Relaxed structures: amorphous SiO2/HfO2 with an oxide layer of 50% Tm and 50% W

Each slab has the added oxide between SiO2 below and HfO2 above. Learned potentials melted, quenched and relaxed it. DFT then relaxed only its middle, for up to 12 steps.

A slab (Hf24O114Si24Tm4W4), relaxed in r2SCAN:
170
Lattice="10.5 0 0 0 10.5 0 0 0 30" pbc="T T F"
O 4.412 6.795 5.26
O 7.144 5.593 5.361
O 6.762 8.245 5.399
O 9.366 8.758 5.408
O 7.743 0.365 5.594
O 1.712 7.989 5.59
O 9.973 4.476 5.842
O 1.966 5.513 5.796
Si 6.051 6.814 5.775
Si 2.872 6.86 5.98
Si 7.913 9.271 5.988
O 7.751 3.126 6.139
Si 8.308 4.665 6.165
Si 0.274 8.526 6.228
O 5.55 1.588 6.269
Si 7.18 1.645 6.469
Si 0.908 4.649 6.702
O 0.64 10.018 6.719
O 3.124 0.401 6.82
O 1.903 3.441 7.225
Si 4.538 0.977 7.387
O 5.881 6.712 7.387
O 10.245 7.582 7.428
O 8.402 5.485 7.562
O 3.268 7.054 7.558
O 7.734 9.245 7.637
Si 1.796 0.036 7.69
O 4.245 4.676 7.762
O 7.498 1.3 8.047
O 0.429 5.288 8.134
Si 4.544 6.226 8.145
Si 3.195 3.532 8.237
Si 9.655 6.299 8.213
O 5.365 10.351 8.238
O 4.045 2.17 8.345
O 1.057 1.199 8.585
Si 6.973 10.341 8.596
O 2.264 9.379 8.736
O 2.357 3.32 9.704
O 4.73 6.592 9.683
O 9.391 6.733 9.712
Si 1.532 1.917 9.973
O 7.012 9.912 10.135
Si 2.755 9.693 10.29
O 4.343 9.734 10.589
O 2.329 0.713 10.715
O 7.122 6.008 10.687
O 0.2 2.107 10.958
Si 5.638 6.527 11.042
Si 8.668 6.236 11.067
O 2.048 8.569 11.235
Si 5.812 9.571 11.22
O 9.871 9.973 11.387
O 9.293 4.913 11.684
O 5.866 8.026 11.675
Si 10.07 0.974 11.959
O 4.89 5.529 11.998
O 8.858 7.508 12.083
O 6.178 0.114 12.416
O 8.575 1.596 12.421
Si 9.445 8.895 12.57
Si 1.956 8.342 12.84
Tm 9.611 3.679 13.227
Si 7.481 0.581 13.278
Tm 3.434 5.042 13.295
O 0.385 0.988 13.352
O 3.432 2.865 13.367
O 2.555 7.003 13.383
O 0.357 8.641 13.411
O 2.524 9.733 13.521
O 8.383 9.718 13.475
O 0.998 4.583 13.679
O 8.078 4.659 14.346
O 7.072 1.377 14.591
O 5.206 4.997 14.73
W 1.282 10.354 14.8
Si 3.248 2.55 14.887
O 2.187 1.331 15.296
Si 1.136 4.574 15.281
W 6.767 4.917 15.526
O 2.705 4.008 15.568
O 10.152 10.478 15.752
O 4.475 2.292 15.873
O 0.155 3.478 15.928
O 1.748 9.063 15.916
O 0.986 5.908 16.141
O 8.204 8.64 16.076
O 5.745 9.948 16.279
O 6.912 6.429 16.43
Hf 6.158 1.33 16.459
O 6.686 3.535 16.679
O 4.283 7.534 17.043
Hf 6.102 8.272 17.136
W 8.959 9.839 17.105
O 8.078 0.891 17.249
Tm 2.255 7.273 17.191
O 3.396 10.48 17.561
Tm 3.888 3.599 17.83
O 8.905 4.279 17.766
Hf 0.332 4.019 17.934
O 1.986 2.62 18.164
O 5.336 1.914 18.331
O 2.322 5.254 18.345
O 7.607 9.064 18.422
O 10.219 9.366 18.362
O 5.451 4.868 18.655
Hf 7.373 4.065 18.898
O 2.166 8.601 19.106
O 5.281 8.991 19.072
W 3.602 9.713 19.056
O 0.069 5.675 19.281
O 10.408 2.483 19.36
O 7.423 2.195 19.716
O 7.499 5.935 19.669
Hf 1.933 2.186 20.098
O 3.694 3.192 20.051
O 3.507 0.605 20.223
Hf 1.958 5.748 20.292
O 3.699 6.567 20.314
Hf 5.399 2.073 20.377
Hf 7.195 9.208 20.394
Hf 10.491 9.221 20.437
Hf 5.476 5.819 20.494
O 8.849 0.004 20.598
O 8.873 7.992 20.646
Hf 9.241 5.982 20.707
Hf 9.125 2.052 20.763
O 8.759 4.042 20.805
O 0.947 0.496 20.977
O 6.194 0.346 21.089
O 1.378 3.946 21.057
O 6.082 3.93 21.069
O 0.883 7.362 21.058
O 6.271 7.56 21.135
O 4.936 2.201 22.7
O 10.19 2.199 22.675
O 4.935 5.7 22.698
O 10.188 5.698 22.675
O 4.935 9.199 22.699
O 10.188 9.198 22.675
O 2.218 2.192 22.885
O 7.463 2.202 22.883
O 2.216 5.694 22.882
O 7.462 5.699 22.884
O 2.217 9.195 22.885
O 7.46 9.2 22.886
Hf 1.103 0.444 23.163
Hf 6.347 0.451 23.18
Hf 1.103 3.944 23.16
Hf 6.347 3.949 23.181
Hf 1.102 7.445 23.161
Hf 6.347 7.448 23.181
Hf 3.683 2.193 24.282
Hf 8.94 2.199 24.263
Hf 3.682 5.694 24.28
Hf 8.94 5.698 24.263
Hf 3.683 9.194 24.282
Hf 8.939 9.198 24.263
O 10.23 0.448 24.631
O 10.233 3.946 24.631
O 10.232 7.449 24.63
O 2.534 0.443 24.703
O 4.978 0.448 24.655
O 7.792 0.452 24.698
O 2.535 3.944 24.698
O 4.978 3.947 24.657
O 7.793 3.951 24.699
O 2.535 7.443 24.699
O 4.978 7.445 24.656
O 7.793 7.448 24.697

A slab (Hf24O114Si24Tm4W4), relaxed in r2SCAN:
170
Lattice="10.5 0 0 0 10.5 0 0 0 30" pbc="T T F"
O 4.008 6.889 5.274
O 0.987 2.714 5.412
O 1.86 5.415 5.401
O 1.375 8.033 5.458
O 0.278 0.039 5.605
O 5.607 4.732 5.645
O 6.736 7.254 5.659
O 9.162 8.438 5.812
Si 2.464 6.873 5.871
O 5.872 1.86 5.996
Si 0.933 4.253 6.034
Si 5.41 6.345 5.969
O 9.908 4.815 6.14
Si 0.179 8.973 6.111
Si 1.073 1.298 6.264
O 6.916 9.828 6.258
O 2.594 0.757 6.485
Si 6.163 3.413 6.462
O 7.766 3.491 6.481
Si 7.649 8.38 6.45
Si 6.219 0.589 6.993
Si 8.824 4.387 7.28
O 2.664 7.051 7.491
O 1.383 4.031 7.563
O 5.21 6.527 7.567
O 4.829 0.07 7.689
O 0.377 8.959 7.71
O 0.527 1.597 7.794
Si 3.307 0.58 7.94
O 5.564 3.476 7.963
O 8.032 5.595 7.96
O 7.292 1.156 8.105
O 7.77 8.082 8.06
Si 3.836 6.4 8.418
Si 0.557 3.048 8.542
O 9.531 3.603 8.52
O 3.46 4.846 8.541
O 3.392 2.081 8.563
Si 4.21 3.451 8.826
O 2.446 10.055 8.903
Si 8.108 6.819 8.986
Si 1.136 9.171 9.117
Si 7.083 0.403 9.622
O 9.599 6.776 9.578
O 6.355 9.427 9.623
O 4.334 7.334 9.677
O 1.56 7.724 9.655
O 8.61 0.508 10.13
O 0.962 2.894 10.123
O 6.937 6.869 10.099
Si 5.733 7.99 10.258
O 0.272 9.799 10.341
O 4.494 3.429 10.412
Si 0.491 6.808 10.42
O 1.246 5.37 10.505
O 6.289 1.042 10.931
Si 0.709 4.054 11.232
Si 9.54 10.303 11.229
O 9.602 4.349 11.5
O 0.198 7.361 11.844
O 5.506 8.331 11.798
Tm 5.411 2.588 11.963
O 7.094 3.858 12.11
O 8.61 9.356 12.176
O 10.151 0.903 12.363
O 1.341 3.803 12.744
Tm 6.436 9.896 12.716
W 8.424 4.715 12.91
O 7.96 6.47 12.957
O 4.931 0.985 13.495
Tm 9.888 7.79 13.588
O 9.559 3.147 13.828
O 10.112 5.51 13.88
W 9.501 0.941 14.122
O 7.752 0.969 14.066
Si 0.41 4.115 14.077
O 1.365 7.955 14.299
O 5.991 8.676 14.505
O 7.479 4.609 14.578
O 9.812 9.792 14.613
Si 4.768 1.566 15.001
O 5.776 2.873 14.976
Tm 6.94 6.741 14.994
O 3.245 1.95 15.463
O 0.971 4.027 15.591
Si 2.169 8.071 15.613
O 10.323 1.566 15.671
O 8.87 7.274 15.674
O 2.962 9.513 15.794
Si 6.83 3.762 15.922
O 3.507 7.103 15.905
Hf 4.943 8.942 16.124
O 5.09 0.466 16.208
O 6.248 5.222 16.492
O 8.271 3.358 16.575
O 1.24 7.34 16.848
O 6.332 7.756 16.924
Hf 10.195 3.072 17.01
Hf 2.772 0.815 17.053
O 5.881 3.012 17.369
Hf 2.613 5.846 17.432
Hf 9.725 7.144 17.362
O 1.427 9.98 17.612
O 1.301 2.018 18.046
O 0.023 4.998 17.964
Hf 6.349 6.294 18.264
O 4.547 9.225 18.346
O 3.35 4.132 18.353
O 4.167 6.499 18.363
O 9.267 1.728 18.509
O 8.341 6.249 18.45
O 9.454 8.863 18.489
O 3.802 1.61 18.736
Hf 0.112 0.195 18.818
W 5.055 3.067 18.904
O 1.807 6.178 19.372
O 5.61 4.778 19.457
O 6.348 2.212 19.855
O 6.571 7.603 19.872
Hf 10.459 5.205 20.002
W 5.089 9.026 20.011
O 6.678 9.973 20.03
Hf 8.256 1.882 20.237
Hf 2.319 2.168 20.23
Hf 3.505 5.458 20.174
Hf 8.324 8.589 20.197
O 1.268 0.547 20.33
O 1.388 3.868 20.47
O 9.174 0.04 20.597
O 9.243 3.6 20.602
O 4.022 3.428 20.718
O 9.62 7.03 20.69
O 4.232 7.346 20.723
O 4.17 10.366 20.739
O 8.118 5.343 22.348
O 8.114 8.852 22.348
O 2.864 1.838 22.362
O 8.115 1.841 22.351
O 2.864 5.337 22.363
O 2.86 8.845 22.363
O 5.392 5.342 22.549
O 5.39 8.842 22.55
O 0.146 1.842 22.554
O 5.392 1.839 22.556
O 0.146 5.339 22.55
O 0.143 8.844 22.555
Hf 4.276 0.091 22.846
Hf 9.53 0.094 22.836
Hf 4.279 3.59 22.843
Hf 9.531 3.59 22.833
Hf 4.278 7.091 22.843
Hf 9.533 7.091 22.832
Hf 1.616 1.839 23.948
Hf 6.87 1.84 23.939
Hf 1.615 5.337 23.946
Hf 6.868 5.342 23.933
Hf 1.614 8.84 23.949
Hf 6.867 8.842 23.935
O 2.912 0.09 24.324
O 8.163 0.094 24.311
O 2.912 3.586 24.319
O 8.163 3.592 24.304
O 2.913 7.089 24.319
O 8.165 7.094 24.301
O 0.468 0.092 24.37
O 5.722 0.089 24.368
O 0.468 3.591 24.37
O 5.723 3.594 24.364
O 0.47 7.088 24.364
O 5.724 7.093 24.363

A slab (Hf24O114Si24Tm4W4), relaxed in r2SCAN:
170
Lattice="10.5 0 0 0 10.5 0 0 0 30" pbc="T T F"
O 7.545 0.778 5.21
O 10.329 0.141 5.326
O 1.851 8.677 5.438
O 4.796 1.503 5.553
O 2.276 0.732 5.704
O 6.737 3.185 5.722
O 2.401 5.958 5.655
Si 8.825 0.057 5.938
O 4.416 7.71 5.939
O 8.548 8.969 5.933
Si 6.364 1.635 5.967
Si 1.202 10.078 6.031
O 6.147 5.694 6.133
Si 2.773 7.508 6.091
O 2.776 3.269 6.214
Si 3.366 1.736 6.321
Si 2.027 4.667 6.623
O 0.393 4.509 6.67
Si 6.69 4.343 6.834
O 9.346 6.672 6.874
Si 5.548 6.995 6.895
Si 8.456 7.984 7.199
O 8.212 4.478 7.377
O 6.854 7.806 7.407
O 8.913 0.657 7.47
O 6.475 1.238 7.549
Si 9.656 5.201 7.485
O 0.888 9.844 7.622
O 2.497 7.604 7.69
O 3.584 1.217 7.836
O 5.593 3.934 7.976
O 2.55 5.073 8.111
O 4.798 6.534 8.255
Si 7.773 1.135 8.532
O 9.142 8.653 8.503
Si 3.217 6.475 8.601
Si 0.05 9.358 8.924
O 10.115 5.268 9.033
O 8.572 2.284 9.332
Si 3.823 1.586 9.375
O 0.661 7.849 9.487
O 7.138 0.102 9.594
Si 5.678 3.789 9.601
O 5.291 2.219 9.755
O 2.826 2.774 9.83
Si 0.109 6.465 10.023
O 2.938 6.58 10.205
O 3.59 0.268 10.294
O 7.118 4.088 10.274
O 4.749 4.83 10.346
O 10.334 10.139 10.322
Si 8.156 2.941 10.774
Si 6.976 0.259 11.2
Si 3.747 5.638 11.317
Si 2.698 2.923 11.463
O 10.304 6.192 11.499
O 7.395 1.775 11.609
O 9.275 3.576 11.7
O 8.032 9.659 11.702
Si 9.639 9.928 11.84
Si 4.012 0.425 11.886
O 1.346 2.278 11.864
O 2.741 4.497 11.88
O 5.575 10.435 11.914
O 3.909 2.045 12.173
O 4.457 6.406 12.513
O 10.031 8.616 12.724
O 9.835 0.669 12.778
O 3.183 10.046 12.914
Tm 9.082 5.275 13.01
Tm 0.007 2.482 13.312
O 7.804 7.038 13.263
O 6.77 4.465 13.387
Si 8.971 8.057 13.844
Tm 5.876 6.429 14.008
O 0.444 4.679 14.073
O 8.708 3.305 14.383
O 6.512 1.488 14.481
O 9.917 6.923 14.578
O 5.323 8.461 14.561
W 6.952 3.206 14.725
Tm 3.19 9.121 14.726
O 8.213 9.194 14.705
O 2.221 7.144 14.838
O 1.006 1.76 15.157
W 1.014 5.92 15.294
Hf 6.437 9.909 15.339
O 5.466 4.235 15.519
O 2.263 4.66 15.984
O 4.397 10.406 16.006
O 1.491 9.766 16.084
O 7.115 6.121 16.469
W 0.701 0.779 16.568
O 7.51 3.27 16.561
O 9.421 0.931 16.811
O 0.325 6.167 16.912
O 6.662 8.746 16.96
O 6.377 0.857 17.172
O 4.029 2.2 17.321
Si 4.725 0.748 17.372
Hf 6.065 4.583 17.444
Hf 2.637 3.67 17.611
O 1.324 1.998 17.808
O 9.158 7.798 17.764
W 7.413 7.404 17.864
Hf 7.872 1.871 18.085
O 4.183 4.612 18.491
O 5.918 6.282 18.547
O 4.504 10.425 18.73
O 1.262 4.681 18.752
O 0.885 10.165 18.837
O 8.435 5.686 18.931
Hf 10.421 6.546 18.918
O 6.797 3.357 19.021
O 8.528 0.372 19.222
O 9.283 2.857 19.4
O 1.598 7.384 19.496
O 7.126 8.213 19.547
Hf 0.097 1.297 19.634
Hf 4.746 5.821 20.196
Hf 8.167 4.367 20.345
O 4.407 7.692 20.297
O 9.83 8.041 20.348
O 1.528 2.338 20.439
Hf 1.211 9.021 20.478
Hf 4.734 9.575 20.514
Hf 8.318 9.422 20.591
Hf 1.369 4.222 20.697
O 10.065 5.165 20.946
O 3.043 5.179 21.098
O 6.493 5.284 21.072
O 2.909 10.13 21.08
O 6.519 10.336 21.134
O 10.157 0.024 21.152
O 1.265 3.951 22.76
O 4.766 3.95 22.757
O 8.268 3.952 22.755
O 1.258 9.202 22.753
O 4.767 9.2 22.753
O 8.277 9.202 22.753
O 1.265 1.229 22.947
O 4.766 1.226 22.948
O 8.268 1.229 22.944
O 1.264 6.476 22.949
O 4.765 6.475 22.949
O 8.266 6.478 22.944
Hf 3.013 0.115 23.236
Hf 6.519 0.113 23.234
Hf 10.016 0.11 23.238
Hf 3.013 5.361 23.242
Hf 6.516 5.362 23.239
Hf 10.014 5.359 23.24
Hf 1.265 2.695 24.342
Hf 4.767 2.697 24.339
Hf 8.268 2.696 24.338
Hf 1.263 7.949 24.337
Hf 4.766 7.948 24.336
Hf 8.268 7.948 24.335
O 3.016 3.99 24.715
O 6.518 3.99 24.71
O 10.012 3.988 24.714
O 3.012 9.241 24.704
O 6.518 9.24 24.704
O 10.017 9.239 24.715
O 3.015 1.549 24.763
O 6.517 1.548 24.762
O 10.016 1.545 24.765
O 3.014 6.801 24.764
O 6.516 6.8 24.763
O 10.013 6.796 24.765

A slab (Hf24O114Si24Tm4W4), relaxed in r2SCAN:
170
Lattice="10.5 0 0 0 10.5 0 0 0 30" pbc="T T F"
O 3.939 5.173 5.323
O 6.318 6.711 5.3
O 8.316 8.392 5.479
O 9.181 1.003 5.62
O 1.421 1.264 5.554
O 1.202 4.577 5.619
O 3.978 0.631 5.755
O 8.992 4.563 5.817
O 10.44 6.802 5.826
O 5.67 9.144 5.787
O 0.269 9.429 5.755
O 6.534 1.057 5.979
Si 5.37 5.598 5.992
Si 0.126 0.5 6.138
O 6.305 4.277 6.148
Si 6.825 8.054 6.061
Si 2.709 4.539 6.211
Si 9.786 8.22 6.185
Si 10.389 5.257 6.299
Si 5.329 0.082 6.429
Si 2.78 1.459 6.423
O 3.137 3.019 6.508
Si 7.97 1.132 6.702
Si 7.769 4.099 6.807
O 8.038 2.604 7.337
O 4.993 6.322 7.392
O 2.613 5.385 7.595
O 0.086 0.824 7.75
O 7.034 8.044 7.69
O 9.595 8.329 7.8
O 8.042 10.459 7.814
O 2.591 0.856 7.924
O 10.423 5.112 7.934
O 5.168 0.045 8.052
O 7.86 4.992 8.156
Si 3.793 6.082 8.436
Si 8.206 8.943 8.379
Si 1.27 0.757 8.851
Si 9.235 4.966 9.026
O 3.245 7.372 9.212
O 4.507 5.091 9.503
Si 5 0.082 9.666
O 9.362 3.518 9.689
O 1.357 9.89 9.699
O 0.939 1.938 9.89
O 8.328 8.925 9.985
O 6.442 0.597 10.211
O 3.873 1.102 10.23
O 9.263 5.976 10.302
O 4.731 9.128 10.361
Si 10.079 2.454 10.632
O 8.999 1.22 10.658
Si 3.728 7.886 10.683
Si 5.267 5.377 10.902
O 6.782 5.926 10.893
Si 7.558 0.949 11.287
Si 1.447 9.63 11.297
O 4.399 6.652 11.509
O 2.416 8.349 11.514
Si 8.872 8.89 11.505
O 5.299 3.915 11.565
Si 8.242 5.988 11.616
Si 3.274 1.543 11.693
O 2.695 3.025 11.796
O 10.422 9.28 11.773
O 2.144 0.389 12.066
O 10.394 2.989 12.089
O 8.496 7.51 12.209
O 7.903 10.083 12.256
O 7.053 2.035 12.363
O 4.563 1.579 12.713
Si 5.626 2.83 12.725
O 8.438 4.926 12.802
Tm 1.412 3.778 13.157
O 9.627 0.779 14.128
O 5.779 3.648 14.076
O 6.082 9.238 14.443
Hf 7.641 10.49 14.383
O 1.546 5.513 14.506
O 1.558 2.127 14.584
O 6.902 6.34 14.616
Tm 7.703 4.258 14.735
O 7.398 1.885 15.108
O 8.571 9.003 15.129
W 0.056 1.628 15.358
W 6.555 7.797 15.53
O 9.677 3.165 15.612
O 4.66 1.732 15.973
O 10.052 6.427 16.223
W 1.209 5.726 16.25
O 5.086 7.468 16.313
O 0.359 0.268 16.589
W 6.218 1.915 16.621
O 2.183 7.095 16.836
Tm 9.744 8.538 16.836
O 7.017 0.187 16.887
O 6.868 3.702 16.922
O 1.677 4.078 16.861
O 7.702 7.561 17.005
Tm 1.76 0.337 18.527
O 5.853 1.815 18.489
O 0.679 8.765 18.502
O 0.554 2.233 18.561
O 0.759 5.672 18.608
O 3.153 2.091 18.726
O 8.688 9.14 18.704
O 3.25 5.48 18.835
O 8.593 5.497 18.765
O 3.215 9.085 18.786
O 8.324 2.062 18.894
Hf 1.907 3.748 18.912
Hf 7.314 3.913 19.023
Hf 2.13 7.302 19.014
Hf 7.438 7.28 18.986
Hf 7.242 0.209 19.105
O 6.103 5.865 19.24
O 6.148 8.782 19.276
Hf 4.5 2.001 20.224
Hf 9.886 2.073 20.216
O 0.523 0.297 20.271
O 5.755 3.649 20.282
Hf 4.513 5.354 20.319
Hf 10.003 5.563 20.262
Hf 10.037 9.053 20.285
Hf 4.472 9.236 20.316
O 5.776 0.389 20.494
O 0.567 3.835 20.484
O 0.721 7.311 20.575
O 8.534 0.237 20.732
O 8.548 3.858 20.729
O 3.588 7.297 20.687
O 8.571 7.34 20.703
O 3.284 0.344 20.802
O 3.254 3.737 20.752
O 4.475 2.047 22.411
O 9.725 2.046 22.409
O 4.475 5.552 22.411
O 9.725 5.555 22.407
O 4.476 9.053 22.41
O 9.727 9.053 22.408
O 1.948 2.056 22.604
O 7.197 2.057 22.604
O 1.948 5.555 22.605
O 7.196 5.556 22.603
O 1.948 9.055 22.604
O 7.199 9.054 22.604
Hf 3.063 0.305 22.894
Hf 8.313 0.306 22.892
Hf 3.062 3.806 22.897
Hf 8.311 3.807 22.893
Hf 3.063 7.307 22.894
Hf 8.313 7.305 22.892
Hf 0.477 2.053 23.993
Hf 5.728 2.053 23.995
Hf 0.476 5.554 23.993
Hf 5.728 5.554 23.995
Hf 0.477 9.054 23.993
Hf 5.729 9.054 23.994
O 1.625 0.305 24.417
O 4.435 0.306 24.366
O 6.876 0.304 24.417
O 9.684 0.305 24.365
O 1.625 3.804 24.421
O 4.434 3.804 24.368
O 6.876 3.806 24.421
O 9.685 3.807 24.363
O 1.625 7.304 24.418
O 4.434 7.308 24.367
O 6.876 7.303 24.419
O 9.684 7.307 24.365

A slab (Hf24O114Si24Tm4W4), relaxed in r2SCAN:
170
Lattice="10.5 0 0 0 10.5 0 0 0 30" pbc="T T F"
O 1.486 5.811 5.17
O 2.027 2.975 5.426
O 1.448 0.438 5.464
O 0.643 8.482 5.527
O 9.312 0.175 5.845
O 3.98 1.221 5.842
O 10.128 4.132 5.923
Si 1.259 4.335 5.884
O 6.756 0.891 6.007
Si 1.515 7.2 6.079
O 5.111 9.277 6.088
Si 0.287 9.986 6.086
Si 2.407 1.551 6.16
O 3.102 7.544 6.293
Si 5.26 0.381 6.412
Si 8.188 0.898 6.819
Si 4.492 8.036 6.971
O 8.543 2.497 7.146
O 7.865 5.227 7.1
Si 9.067 4.085 7.179
O 5.612 6.841 7.167
O 1.867 4.511 7.387
O 0.76 6.857 7.486
O 0.387 9.993 7.709
O 2.063 1.444 7.79
O 5.217 0.581 8.013
Si 6.961 6.324 7.965
O 8.077 10.421 8.164
Si 0.943 5.465 8.307
O 10.018 4.666 8.43
O 7.754 7.709 8.398
O 4.125 8.691 8.428
Si 0.948 0.635 8.711
O 10.438 1.91 8.935
Si 4.861 9.972 9.121
Si 7.772 9.159 9.195
O 6.554 5.429 9.344
O 8.32 3.557 9.562
O 6.248 9.45 9.707
O 1.53 5.753 9.757
Si 9.708 2.811 10.034
O 1.149 0.118 10.249
O 3.937 0.109 10.262
Si 7.527 4.659 10.431
O 8.663 8.943 10.488
O 0.211 3.778 10.903
O 9.008 1.733 11.029
Si 1.188 5.063 11.17
O 8.319 5.751 11.237
O 3.137 2.106 11.748
Si 3.663 0.591 11.759
O 7.063 3.514 11.77
O 2.6 4.591 11.804
Si 0.958 10.244 11.831
O 0.418 8.741 11.995
O 6.439 8.746 12.14
Si 8.082 2.209 12.246
O 0.635 6.174 12.181
Tm 8.37 7.607 12.158
O 2.493 10.184 12.447
O 4.939 0.425 12.689
O 7.423 0.869 12.836
Si 2.743 3.306 12.754
O 0.217 0.772 12.871
Si 0.754 7.527 13.084
O 9.107 2.853 13.343
W 6.354 9.897 13.414
O 1.338 3.06 13.508
O 6.906 6.514 13.635
Si 0.028 2.137 13.798
O 3.976 3.609 13.785
Tm 6.221 4.415 13.79
O 9.818 7.485 13.849
O 1.992 7.863 14.002
O 7.735 9.149 14.411
O 6.025 2.462 14.604
O 5.143 8.999 14.572
O 3.538 1.15 14.907
Si 4.466 2.435 15.009
Tm 2.803 9.641 14.973
O 10.393 1.954 15.377
Hf 6.41 7.363 15.356
O 6.032 5.305 15.706
Tm 9.626 8.547 15.693
O 0.83 9.95 15.822
O 4.25 3.281 16.366
O 4.7 7.119 16.627
O 0.456 7.028 16.685
O 7.882 7.627 16.659
Hf 0.075 0.843 17.019
O 8.961 10.132 17.064
Hf 4.694 4.968 17.195
O 3.124 9.266 17.16
O 2.595 5.421 17.333
O 5.817 9.389 17.363
O 7.249 2.206 17.515
Si 4.495 8.471 17.502
O 1.879 2.175 17.869
W 1.071 6.061 17.993
O 10.069 5.144 18.449
Hf 7.583 9.139 18.351
O 9.851 2.241 18.717
O 6.089 4.919 18.66
O 0.768 10.38 18.752
O 3.985 3.75 18.96
O 6.534 7.43 18.971
O 4.038 7.989 19.013
W 7.921 2.175 19.073
O 9.02 7.75 19.128
Hf 7.861 5.971 19.338
O 1.388 7.328 19.284
O 8.324 0.388 19.4
O 3.464 0.742 19.38
W 2.557 2.647 19.407
Hf 2.491 9.427 19.386
O 8.247 3.963 19.649
O 1.591 4.307 19.644
O 6.346 2.179 20.186
O 6.265 9.589 20.158
Hf 10.23 3.872 20.402
Hf 10.274 0.521 20.511
O 1.237 2.091 20.648
Hf 5.263 4.309 20.553
Hf 5.334 7.642 20.592
Hf 5.069 0.6 20.662
Hf 10.329 7.814 20.668
O 1.192 9.364 20.918
O 9.508 5.849 20.962
O 4.1 5.88 20.991
O 6.678 5.904 20.965
O 9.177 2.225 21.135
O 3.938 2.516 21.088
O 3.901 9.326 21.103
O 9.177 9.361 21.158
O 5.129 0.6 22.73
O 10.376 0.61 22.718
O 5.133 4.103 22.727
O 10.378 4.107 22.721
O 5.133 7.595 22.733
O 10.381 7.604 22.722
O 2.603 0.596 22.914
O 7.849 0.61 22.922
O 2.603 4.095 22.916
O 7.851 4.112 22.927
O 2.607 7.594 22.921
O 7.851 7.607 22.925
Hf 3.719 2.347 23.207
Hf 8.964 2.36 23.206
Hf 3.721 5.843 23.211
Hf 8.966 5.859 23.211
Hf 3.719 9.346 23.212
Hf 8.964 9.359 23.205
Hf 1.129 0.598 24.302
Hf 6.381 0.605 24.315
Hf 1.13 4.096 24.305
Hf 6.38 4.105 24.317
Hf 1.131 7.596 24.306
Hf 6.382 7.603 24.32
O 2.278 2.344 24.729
O 5.086 2.355 24.684
O 7.529 2.357 24.737
O 10.337 2.355 24.678
O 2.276 5.843 24.73
O 5.083 5.847 24.693
O 7.528 5.859 24.743
O 10.335 5.854 24.684
O 2.274 9.345 24.729
O 5.083 9.352 24.691
O 7.526 9.357 24.735
O 10.334 9.359 24.676
